Relaxed surfaces of CuTaO3 (C2/m)

Miller indices refer to the conventional cell with roughly a = 9.5 Å, b = 8.4 Å, c = 6.8 Å, beta = 91.0°. A slab's termination, or an adsorbate's site, needn't be the most stable one. Unless it was free, the lattice is the bulk crystal's, which may come from another functional.

A (110) slab with H2O added as an adsorbate (Cu8H2O25Ta8), relaxed in r2SCAN with the first 11 atoms held:
43
Lattice="6.3935 0 0 -0.018 6.7619 0 0 0 26.7546" pbc="T T F"
O 5.636 5.397 6.115
Cu 5.018 0.3 6.442
O 3.302 4.09 6.596
O 4.37 2 6.734
O 0.668 3.032 6.696
Cu 2.648 5.768 6.766
Ta 5.31 3.818 6.941
O 2.044 0.648 7.01
Ta 2.399 2.404 7.23
O 5.304 4.14 8.783
O 2.466 2.664 9.116
O 5.822 6.64 10.146
Ta 5.332 4.952 10.535
O 3.292 5.138 10.494
Cu 5.131 1.393 10.774
Ta 2.396 3.392 10.863
O 0.686 4.128 10.861
Cu 2.689 0.021 11.151
O 4.451 3.007 11.32
O 1.96 1.654 11.702
O 5.131 5.149 12.568
O 2.63 3.785 12.967
Cu 4.413 0.02 13.114
O 0.012 2.69 13.445
Ta 4.684 3.403 13.403
Cu 1.945 5.398 13.498
O 3.805 1.661 13.789
Ta 1.755 1.859 13.759
O 1.258 0.161 14.095
O 4.576 4.197 15.126
O 1.803 2.562 15.542
Ta 4.577 4.335 17.022
O 2.609 4.747 17.305
Ta 1.699 2.883 17.401
O 6.308 3.613 17.445
O 4.98 6.016 17.575
Cu 4.379 0.938 17.678
O 3.732 2.657 17.747
Cu 1.956 6.405 17.692
O 1.323 1.252 18.124
O 1.64 3.618 19.615
H 1.605 4.587 19.565
H 0.813 3.335 20.024
